Crystal record: YLuTa2N4 (P-3m1)

YLuTa2N4 was built from LuNbN2 (P63/mmc; itself a constructed crystal) by replacing Nb by Ta, then making a 1 + 1 superlattice of Lu and Y (0001) planes (on the ordered crystal's own axes).

Method
Structure relaxed by r2SCAN in the program VASP. Relaxed separately: PBEsol (VASP) and the machine-learned potential MACE-MPA-0.

Computing times, on virtual CPUs of a shared Intel Xeon server
Method | k-points | One run
r2SCAN (VASP) | 15×15×4 | not given
r2SCAN (GPAW) | 15×15×4 | 9.2 min on 8 CPUs
PBEsol (VASP) | 15×15×4 | not given
r2SCAN+rVV10 (VASP) | 15×15×4 | not given
TM (VASP) | 15×15×4 | not given
HSE06 (VASP) | 14×14×4 | not given
MACE-MPA-0 | n/a | under 1 s on 1 CPU
One run is the wall time to compute the 8-atom cell from scratch, at fixed geometry with those k-points, plus any analysis of its bands, orbitals and charges, which differs between methods. HSE06 (VASP) takes its exact exchange from every second k-point along each axis.

The density of states is a broadened average over interpolated bands, and can be 20% or more from the value at the Fermi level itself.

Structure
The crystal is trigonal (P-3m1). Its primitive cell in extended XYZ format, in Å:
8
Lattice="3.1558 0 0 -1.5779 2.733 0 0 0 10.9931" pbc="T T T"
N 1.578 0.911 6.9
N 0 1.822 4.093
N 0 1.822 1.48
N 1.578 0.911 9.513
Ta 1.578 0.911 2.773
Ta 0 1.822 8.22
Y 0 0 0
Lu 0 0 5.497

Stability
At 0 K, MACE-MPA-0 finds no imaginary vibration in a supercell of 32 atoms.

Properties
Property | Method and value
Formation energy (eV/atom) | r2SCAN gives −1.709, PBEsol gives −1.686, MACE-MPA-0 gives −1.576
Volume per atom (Å³) | r2SCAN gives 11.85, PBEsol gives 11.60, MACE-MPA-0 gives 11.75
Bulk modulus (GPa) | MACE-MPA-0 gives 292
Density of states within 0.4 eV of E_F (states/eV per atom) | r2SCAN gives 0.03, PBEsol gives 0.05

It has no band gap in r2SCAN.